Relaxed crystal structures

Ge4Ir2S5 (Cmc21), relaxed in r2SCAN:
{"group": "Cmc2_1", "cell": {"a": 22.496, "b": 6.004, "c": 5.947}, "sites": [["Ir", "8b", 0.1851, 0.2457, 0.012], ["Ge", "8b", 0.0861, 0.6568, 0.4034], ["Ge", "8b", 0.1633, 0.13, 0.389], ["S", "8b", 0.071, 0.7113, 0.0096], ["S", "8b", 0.2156, 0.632, 0.1253], ["S", "4a", 0, 0.8064, 0.5285]]}

Pt2Ge6Ir2S7 (Cmc21), relaxed in r2SCAN:
{"group": "Cmc2_1", "cell": {"a": 34.367, "b": 5.962, "c": 5.915}, "sites": [["Ir", "8b", 0.1216, 0.2475, 0.012], ["Pt", "8b", 0.207, 0.7452, 0.0076], ["Ge", "8b", 0.0564, 0.6578, 0.4049], ["Ge", "8b", 0.1075, 0.1309, 0.3904], ["Ge", "8b", 0.2276, 0.6358, 0.3925], ["S", "8b", 0.0467, 0.713, 0.0099], ["S", "8b", 0.1409, 0.6285, 0.1288], ["S", "8b", 0.1869, 0.1403, 0.1145], ["S", "4a", 0, 0.8073, 0.531]]}

Ge4Ir4Sb2S7 (Cmc21), relaxed in PBEsol:
{"group": "Cmc2_1", "cell": {"a": 34.373, "b": 5.986, "c": 5.955}, "sites": [["Ir", "8b", 0.1208, 0.2502, 0.012], ["Ir", "8b", 0.2027, 0.7631, 0.0092], ["Ge", "8b", 0.0559, 0.6546, 0.4016], ["Ge", "8b", 0.1058, 0.1288, 0.3888], ["Sb", "8b", 0.2266, 0.6291, 0.3936], ["S", "8b", 0.0451, 0.7153, 0.0074], ["S", "8b", 0.1397, 0.6319, 0.1285], ["S", "8b", 0.1839, 0.131, 0.132], ["S", "4a", 0, 0.809, 0.5308]]}

Ge4Ir6As4S9 (Cmc21), relaxed in PBEsol:
{"group": "Cmc2_1", "cell": {"a": 45.464, "b": 5.84, "c": 5.821}, "sites": [["Ir", "8b", 0.0921, 0.2527, 0.012], ["Ir", "8b", 0.1543, 0.7534, 0.0092], ["Ir", "8b", 0.2192, 0.2533, 0.0092], ["Ge", "8b", 0.0425, 0.6575, 0.4062], ["Ge", "8b", 0.0803, 0.1299, 0.3909], ["As", "8b", 0.1698, 0.6308, 0.3918], ["As", "8b", 0.2036, 0.131, 0.392], ["S", "8b", 0.0341, 0.7205, 0.0082], ["S", "8b", 0.1065, 0.6315, 0.1295], ["S", "8b", 0.1404, 0.1366, 0.1238], ["S", "8b", 0.2329, 0.6359, 0.1239], ["S", "4a", 0, 0.8111, 0.5407]]}

Rh4Ge4As2S7 (Cmc21), relaxed in PBEsol:
{"group": "Cmc2_1", "cell": {"a": 33.892, "b": 5.859, "c": 5.823}, "sites": [["Rh", "8b", 0.1237, 0.2505, 0.012], ["Rh", "8b", 0.2068, 0.7518, 0.0102], ["Ge", "8b", 0.0573, 0.6627, 0.4081], ["Ge", "8b", 0.1081, 0.1313, 0.3917], ["As", "8b", 0.2273, 0.6322, 0.3939], ["S", "8b", 0.0461, 0.7159, 0.008], ["S", "8b", 0.1428, 0.6295, 0.1301], ["S", "8b", 0.1883, 0.1351, 0.1241], ["S", "4a", 0, 0.8148, 0.5393]]}

Ge4Ir6As4S9 (Cmc21), relaxed in r2SCAN:
{"group": "Cmc2_1", "cell": {"a": 45.791, "b": 5.884, "c": 5.862}, "sites": [["Ir", "8b", 0.0916, 0.2488, 0.012], ["Ir", "8b", 0.1547, 0.7504, 0.0096], ["Ir", "8b", 0.2188, 0.2505, 0.0095], ["Ge", "8b", 0.0425, 0.6589, 0.4065], ["Ge", "8b", 0.0805, 0.1314, 0.3908], ["As", "8b", 0.1698, 0.6325, 0.3926], ["As", "8b", 0.2037, 0.1327, 0.3927], ["S", "8b", 0.0349, 0.7155, 0.0104], ["S", "8b", 0.1065, 0.632, 0.127], ["S", "8b", 0.1405, 0.1373, 0.1218], ["S", "8b", 0.2327, 0.6365, 0.122], ["S", "4a", 0, 0.8081, 0.5348]]}
